Relaxed structures: Ccce AuSn4(110) on P63mc CuI(10-10)

2 cells of AuSn4(110) on 3 of CuI(10-10), with [1-10] along [0001]; the film is strained by +3.2% and −2.9% in the plane and +0.0% along its normal. The learned potential PET-MAD placed the film on the substrate, for up to three pairs of terminations. DFT then relaxed up to 6 Å on each side of the interface, with the rest of the substrate held and the rest of the film rigid, and the same atoms of each slab alone.

The interface (10 Au, 30 Cu, 30 I and 40 Sn atoms), relaxed in r2SCAN+rVV10:
110
Lattice="0 6.9639 0 -12.6477 0 0 0 0 44.8" pbc="T T F"
I -8.581 4.54 6.824
I -4.365 4.54 6.824
I -0.149 4.54 6.824
I -11.005 1.147 8.087
I -6.789 1.147 8.087
I -2.573 1.147 8.087
Cu -10.685 3.825 8.099
Cu -6.469 3.825 8.099
Cu -2.253 3.825 8.099
Cu -8.959 6.647 8.147
Cu -4.743 6.647 8.147
Cu -0.527 6.647 8.147
Cu -10.466 0.07 10.361
Cu -6.25 0.07 10.361
Cu -2.034 0.07 10.361
I -10.545 4.436 10.609
I -6.33 4.436 10.609
I -2.114 4.436 10.609
I -8.432 0.901 11.77
I -4.216 0.901 11.77
I 0 0.901 11.77
Cu -8.432 3.484 11.77
Cu -4.216 3.484 11.77
Cu 0 3.484 11.77
Cu -8.432 0.002 14.204
Cu -4.216 0.002 14.204
Cu 0 0.002 14.204
I -8.432 4.383 14.204
I -4.216 4.383 14.204
I 0 4.383 14.204
I -10.54 0.901 15.421
I -6.324 0.901 15.421
I -2.108 0.901 15.421
Cu -10.54 3.484 15.421
Cu -6.324 3.484 15.421
Cu -2.108 3.484 15.421
Cu -10.54 0.002 17.855
Cu -6.324 0.002 17.855
Cu -2.108 0.002 17.855
I -10.54 4.383 17.855
I -6.324 4.383 17.855
I -2.108 4.383 17.855
I -8.438 0.907 19.043
I -4.209 0.886 19.039
Cu -4.215 3.455 19.004
I 0 0.91 19.063
Cu -8.43 3.504 19.121
Cu -0.003 3.502 19.107
I -4.218 4.37 21.42
Cu -0.004 0.065 21.52
Cu -8.472 6.931 21.463
Cu -4.139 6.947 21.479
I -8.288 4.353 21.561
I -0.059 4.417 21.55
I -6.298 0.887 22.578
Cu -10.506 3.463 22.566
I -10.525 0.881 22.723
I -2.113 1.01 22.688
Cu -2.181 3.703 23.087
Cu -6.136 3.319 23.537
Sn -4.052 4.451 24.815
Sn -10.357 4.406 24.948
Sn -1.083 4.152 25.466
Sn -7.441 4.46 25.579
Sn -7.772 0.597 25.737
Sn -1.223 0.194 25.84
Au -5.59 2.362 26.031
Au -11.942 2.18 26.121
Sn -4.296 6.931 26.503
Sn -10.73 6.729 26.763
Sn -3.301 3.193 27.51
Sn -9.7 3.072 27.58
Sn -6.534 5.766 28.344
Au -8.736 0.56 28.65
Au -2.442 0.618 28.603
Sn -6.729 2.725 28.568
Sn -0.427 2.742 28.672
Sn -0.215 5.766 28.732
Sn -3.508 5.18 29.729
Sn -9.776 5.144 29.766
Sn -10.878 1.512 30.382
Sn -4.554 1.512 30.382
Sn -7.701 0.987 31.319
Sn -1.377 0.987 31.319
Au -11.904 5.997 31.515
Au -5.58 5.997 31.515
Sn -7.699 4.039 31.704
Sn -1.376 4.039 31.704
Sn -10.881 3.515 32.651
Sn -4.557 3.515 32.651
Sn -9.78 6.795 33.2
Sn -3.456 6.795 33.2
Sn -6.767 2.319 34.418
Sn -0.443 2.319 34.418
Au -8.75 4.441 34.375
Au -2.426 4.441 34.375
Sn -6.54 6.263 34.383
Sn -0.216 6.263 34.383
Sn -9.715 1.891 35.309
Sn -3.392 1.891 35.309
Sn -10.668 5.299 36.368
Sn -4.344 5.299 36.368
Au -11.87 2.873 36.911
Au -5.546 2.873 36.911
Sn -7.604 4.731 37.044
Sn -1.28 4.731 37.044
Sn -7.373 0.817 37.243
Sn -1.049 0.817 37.243
Sn -10.302 0.831 38.072
Sn -3.978 0.831 38.072

The strained slab of Ccce AuSn4(110) alone (10 Au and 40 Sn atoms), relaxed in r2SCAN+rVV10:
50
Lattice="0 6.9639 0 -12.6477 0 0 0 0 26.88" pbc="T T F"
Sn -10.127 4.179 6.827
Sn -3.804 4.181 6.826
Sn -7.63 0.463 7.718
Sn -1.305 0.46 7.718
Sn -7.27 4.357 7.694
Sn -0.947 4.355 7.693
Au -11.851 2.22 8.02
Au -5.528 2.221 8.02
Sn -10.614 6.741 8.432
Sn -4.29 6.743 8.431
Sn -9.68 3.139 9.592
Sn -3.356 3.14 9.591
Au -8.734 0.594 10.511
Au -2.41 0.594 10.511
Sn -6.475 5.849 10.464
Sn -0.151 5.848 10.465
Sn -6.758 2.784 10.56
Sn -0.434 2.784 10.559
Sn -9.744 5.208 11.72
Sn -3.421 5.208 11.72
Sn -10.833 1.554 12.311
Sn -4.509 1.554 12.311
Sn -7.656 1.028 13.247
Sn -1.332 1.028 13.247
Au -11.858 6.038 13.443
Au -5.534 6.038 13.443
Sn -7.654 4.081 13.632
Sn -1.33 4.081 13.632
Sn -10.835 3.556 14.58
Sn -4.511 3.556 14.58
Sn -9.734 6.837 15.128
Sn -3.411 6.837 15.128
Sn -6.721 2.361 16.346
Sn -0.397 2.361 16.346
Au -8.704 4.483 16.303
Au -2.38 4.483 16.303
Sn -6.494 6.305 16.311
Sn -0.17 6.305 16.311
Sn -9.67 1.933 17.237
Sn -3.346 1.933 17.237
Sn -10.622 5.34 18.296
Sn -4.298 5.34 18.296
Au -11.824 2.915 18.839
Au -5.5 2.915 18.839
Sn -7.559 4.773 18.972
Sn -1.235 4.773 18.972
Sn -7.327 0.859 19.171
Sn -1.003 0.859 19.171
Sn -10.256 0.873 20
Sn -3.933 0.873 20

The interface (10 Au, 30 Cu, 30 I and 40 Sn atoms), relaxed in r2SCAN+rVV10:
110
Lattice="0 6.9639 0 -12.6477 0 0 0 0 44.8" pbc="T T F"
I -8.581 4.54 6.556
I -4.365 4.54 6.556
I -0.149 4.54 6.556
I -11.005 1.147 7.818
I -6.789 1.147 7.818
I -2.573 1.147 7.818
Cu -10.685 3.825 7.831
Cu -6.469 3.825 7.831
Cu -2.253 3.825 7.831
Cu -8.959 6.647 7.879
Cu -4.743 6.647 7.879
Cu -0.527 6.647 7.879
Cu -10.466 0.07 10.093
Cu -6.25 0.07 10.093
Cu -2.034 0.07 10.093
I -10.545 4.436 10.341
I -6.33 4.436 10.341
I -2.114 4.436 10.341
I -8.432 0.901 11.502
I -4.216 0.901 11.502
I 0 0.901 11.502
Cu -8.432 3.484 11.502
Cu -4.216 3.484 11.502
Cu 0 3.484 11.502
Cu -8.432 0.002 13.936
Cu -4.216 0.002 13.936
Cu 0 0.002 13.936
I -8.432 4.383 13.936
I -4.216 4.383 13.936
I 0 4.383 13.936
I -10.54 0.901 15.153
I -6.324 0.901 15.153
I -2.108 0.901 15.153
Cu -10.54 3.484 15.153
Cu -6.324 3.484 15.153
Cu -2.108 3.484 15.153
Cu -10.54 0.002 17.587
Cu -6.324 0.002 17.587
Cu -2.108 0.002 17.587
I -10.54 4.383 17.587
I -6.324 4.383 17.587
I -2.108 4.383 17.587
I -8.427 0.927 18.748
Cu 0.001 3.403 18.668
I -4.207 0.927 18.809
I -0.01 0.852 18.805
Cu -8.436 3.524 18.865
Cu -4.212 3.525 18.872
I -0.05 4.35 21.065
Cu -8.376 6.961 21.157
Cu -4.14 0.12 21.3
I -8.55 4.389 21.312
I -4.033 4.477 21.286
Cu -0.053 6.921 21.3
I -10.521 0.923 22.281
Cu -6.252 3.624 22.325
I -6.335 1.023 22.364
I -2.047 1.036 22.563
Cu -10.828 3.491 22.79
Cu -2.031 3.548 23.465
Sn -12.413 4.984 24.309
Sn -6.232 5.093 24.427
Sn -4.09 2.98 25.225
Sn -10.158 3.089 25.333
Sn -4.13 6.843 25.7
Sn -10.508 6.955 25.728
Au -2.104 4.856 25.752
Au -8.432 5.129 26.017
Sn -0.841 0.382 26.532
Sn -7.105 0.609 26.569
Sn -12.515 3.918 27.248
Sn -6.238 3.939 27.332
Sn -3.229 4.402 28.259
Sn -9.621 4.391 28.425
Sn -3.076 1.363 28.531
Au -11.641 6.444 28.526
Au -5.269 6.444 28.486
Sn -9.409 1.342 28.603
Sn -6.32 1.895 29.61
Sn -0.026 1.918 29.576
Sn -7.408 5.572 30.251
Sn -1.084 5.572 30.251
Sn -10.554 6.097 31.188
Sn -4.231 6.097 31.188
Au -8.433 1.087 31.384
Au -2.109 1.087 31.384
Sn -10.553 3.044 31.573
Sn -4.229 3.044 31.573
Sn -7.41 3.569 32.52
Sn -1.087 3.569 32.52
Sn -6.337 0.239 33.134
Sn -0.013 0.239 33.134
Sn -9.448 0.738 34.095
Sn -3.125 0.738 34.095
Au -11.606 2.651 34.191
Au -5.282 2.651 34.191
Sn -9.618 4.684 34.386
Sn -3.294 4.684 34.386
Sn -12.557 5.166 35.422
Sn -6.234 5.166 35.422
Sn -7.125 1.53 36.117
Sn -0.801 1.53 36.117
Au -8.379 3.981 36.78
Au -2.055 3.981 36.78
Sn -10.512 2.163 36.912
Sn -4.188 2.163 36.912
Sn -10.28 5.961 37.298
Sn -3.957 5.961 37.298
Sn -12.446 4.06 38.368
Sn -6.122 4.06 38.368

The strained slab of Ccce AuSn4(110) alone (10 Au and 40 Sn atoms), relaxed in r2SCAN+rVV10:
50
Lattice="0 6.9639 0 -12.6477 0 0 0 0 28" pbc="T T F"
Sn -12.421 5.04 6.933
Sn -6.097 5.038 6.933
Sn -10.27 3.092 7.943
Sn -3.945 3.091 7.943
Sn -10.447 6.899 8.317
Sn -4.123 6.899 8.317
Au -8.36 5.02 8.51
Au -2.037 5.02 8.511
Sn -7.058 0.498 9.126
Sn -0.734 0.498 9.126
Sn -12.525 3.911 9.885
Sn -6.202 3.91 9.885
Sn -9.602 4.319 10.925
Sn -3.279 4.319 10.926
Au -11.59 6.429 11.127
Au -5.266 6.429 11.127
Sn -9.358 1.288 11.185
Sn -3.034 1.288 11.185
Sn -12.623 1.873 12.222
Sn -6.299 1.873 12.222
Sn -7.376 5.523 12.866
Sn -1.052 5.523 12.866
Sn -10.523 6.049 13.803
Sn -4.199 6.049 13.803
Au -8.402 1.039 13.998
Au -2.078 1.039 13.998
Sn -10.521 2.996 14.187
Sn -4.197 2.996 14.187
Sn -7.379 3.521 15.135
Sn -1.055 3.521 15.135
Sn -12.63 0.191 15.749
Sn -6.306 0.191 15.749
Sn -9.417 0.69 16.71
Sn -3.093 0.69 16.71
Au -11.574 2.603 16.805
Au -5.25 2.603 16.805
Sn -9.586 4.636 17
Sn -3.263 4.636 17
Sn -12.526 5.118 18.037
Sn -6.202 5.118 18.037
Sn -7.094 1.482 18.731
Sn -0.77 1.482 18.731
Au -8.348 3.933 19.394
Au -2.024 3.933 19.394
Sn -10.48 2.115 19.526
Sn -4.156 2.115 19.526
Sn -10.249 5.913 19.913
Sn -3.925 5.913 19.913
Sn -12.414 4.012 20.983
Sn -6.09 4.012 20.983

The interface (10 Au, 30 Cu, 30 I and 40 Sn atoms), relaxed in r2SCAN+rVV10:
110
Lattice="0 6.9639 0 -12.6477 0 0 0 0 44.8" pbc="T T F"
I -8.581 4.54 6.682
I -4.365 4.54 6.682
I -0.149 4.54 6.682
I -11.005 1.147 7.945
I -6.789 1.147 7.945
I -2.573 1.147 7.945
Cu -10.685 3.825 7.957
Cu -6.469 3.825 7.957
Cu -2.253 3.825 7.957
Cu -8.959 6.647 8.005
Cu -4.743 6.647 8.005
Cu -0.527 6.647 8.005
Cu -10.466 0.07 10.219
Cu -6.25 0.07 10.219
Cu -2.034 0.07 10.219
I -10.545 4.436 10.467
I -6.33 4.436 10.467
I -2.114 4.436 10.467
I -8.432 0.901 11.628
I -4.216 0.901 11.628
I 0 0.901 11.628
Cu -8.432 3.484 11.628
Cu -4.216 3.484 11.628
Cu 0 3.484 11.628
Cu -8.432 0.002 14.062
Cu -4.216 0.002 14.062
Cu 0 0.002 14.062
I -8.432 4.383 14.062
I -4.216 4.383 14.062
I 0 4.383 14.062
I -10.54 0.901 15.279
I -6.324 0.901 15.279
I -2.108 0.901 15.279
Cu -10.54 3.484 15.279
Cu -6.324 3.484 15.279
Cu -2.108 3.484 15.279
Cu -10.54 0.002 17.713
Cu -6.324 0.002 17.713
Cu -2.108 0.002 17.713
I -10.54 4.383 17.713
I -6.324 4.383 17.713
I -2.108 4.383 17.713
I -0.009 0.947 18.838
I -8.422 0.923 18.852
I -4.214 0.922 18.861
Cu -4.218 3.501 18.929
Cu -12.645 3.547 19.019
Cu -8.429 3.527 19.016
Cu -8.383 6.903 21.249
Cu -0.046 6.95 21.226
Cu -4.192 0.043 21.292
I -4.331 4.426 21.336
I -8.38 4.335 21.493
I -12.581 4.406 21.483
I -10.544 0.969 22.234
I -6.316 0.911 22.436
I -2.08 1.046 22.372
Cu -2.173 3.654 22.546
Cu -10.466 3.498 23.041
Cu -6.261 3.456 23.092
Sn -2.87 4.602 24.841
Sn -9.755 5.027 25.05
Sn -9.087 1.03 25.216
Au -4.926 2.813 25.327
Sn -6.866 4.71 25.326
Sn -3.103 0.625 25.448
Au -11.224 2.743 25.517
Sn -12.618 0.392 26.001
Sn -6.246 0.496 26.191
Sn -0.818 3.696 26.767
Sn -3.789 3.358 27.819
Sn -9.641 3.353 27.932
Sn -10.41 6.332 27.888
Au -1.81 1.226 28.085
Au -8.138 0.929 28.184
Sn -4.138 6.355 28.192
Sn -7.136 5.225 28.808
Sn -0.746 5.706 29.091
Sn -12.171 2.124 29.522
Sn -6.019 2.055 29.584
Sn -9.212 1.542 30.685
Sn -2.888 1.542 30.685
Au -11.332 6.55 30.877
Au -5.008 6.55 30.877
Sn -9.216 4.592 31.076
Sn -2.893 4.592 31.076
Sn -12.361 4.075 32.008
Sn -6.037 4.075 32.008
Sn -7.139 0.434 32.605
Sn -0.816 0.434 32.605
Sn -10.281 6.879 33.664
Sn -3.957 6.879 33.664
Au -8.161 4.985 33.769
Au -1.837 4.985 33.769
Sn -10.19 2.946 33.89
Sn -3.866 2.946 33.89
Sn -7.199 2.455 34.773
Sn -0.875 2.455 34.773
Sn -12.498 6.005 35.579
Sn -6.175 6.005 35.579
Au -11.355 3.492 36.37
Au -5.031 3.492 36.37
Sn -9.212 5.274 36.496
Sn -2.888 5.274 36.496
Sn -9.575 1.351 36.697
Sn -3.251 1.351 36.697
Sn -6.689 1.442 37.63
Sn -0.365 1.442 37.63
Sn -6.834 4.575 38.253
Sn -0.51 4.575 38.253

The strained slab of Ccce AuSn4(110) alone (10 Au and 40 Sn atoms), relaxed in r2SCAN+rVV10:
50
Lattice="0 6.9639 0 -12.6477 0 0 0 0 26.88" pbc="T T F"
Sn -9.532 4.933 6.875
Sn -3.207 4.932 6.876
Sn -9.165 0.985 7.166
Sn -2.842 0.982 7.167
Au -11.168 2.84 7.509
Au -4.844 2.84 7.509
Sn -12.604 0.556 7.884
Sn -6.279 0.555 7.885
Sn -6.881 4.528 8.086
Sn -0.556 4.529 8.087
Sn -10.32 6.487 9.748
Sn -9.603 3.524 9.816
Sn -3.279 3.524 9.816
Sn -3.997 6.486 9.75
Au -8.039 1.182 10
Au -1.715 1.181 10
Sn -6.999 5.636 10.933
Sn -0.674 5.636 10.934
Sn -12.149 2.221 11.336
Sn -5.825 2.221 11.336
Sn -9.173 1.663 12.509
Sn -2.849 1.663 12.509
Au -11.293 6.671 12.701
Au -4.969 6.671 12.701
Sn -9.178 4.714 12.901
Sn -2.854 4.714 12.901
Sn -12.322 4.197 13.832
Sn -5.998 4.197 13.832
Sn -7.101 0.556 14.43
Sn -0.777 0.556 14.43
Sn -10.242 0.036 15.489
Sn -3.918 0.036 15.489
Au -8.122 5.106 15.593
Au -1.798 5.106 15.593
Sn -10.151 3.068 15.715
Sn -3.827 3.068 15.715
Sn -7.16 2.576 16.597
Sn -0.836 2.576 16.597
Sn -12.46 6.126 17.404
Sn -6.136 6.126 17.404
Au -11.316 3.614 18.194
Au -4.992 3.614 18.194
Sn -9.173 5.395 18.321
Sn -2.849 5.395 18.321
Sn -9.536 1.473 18.521
Sn -3.212 1.473 18.521
Sn -6.65 1.563 19.455
Sn -0.326 1.563 19.455
Sn -6.795 4.696 20.078
Sn -0.471 4.696 20.078
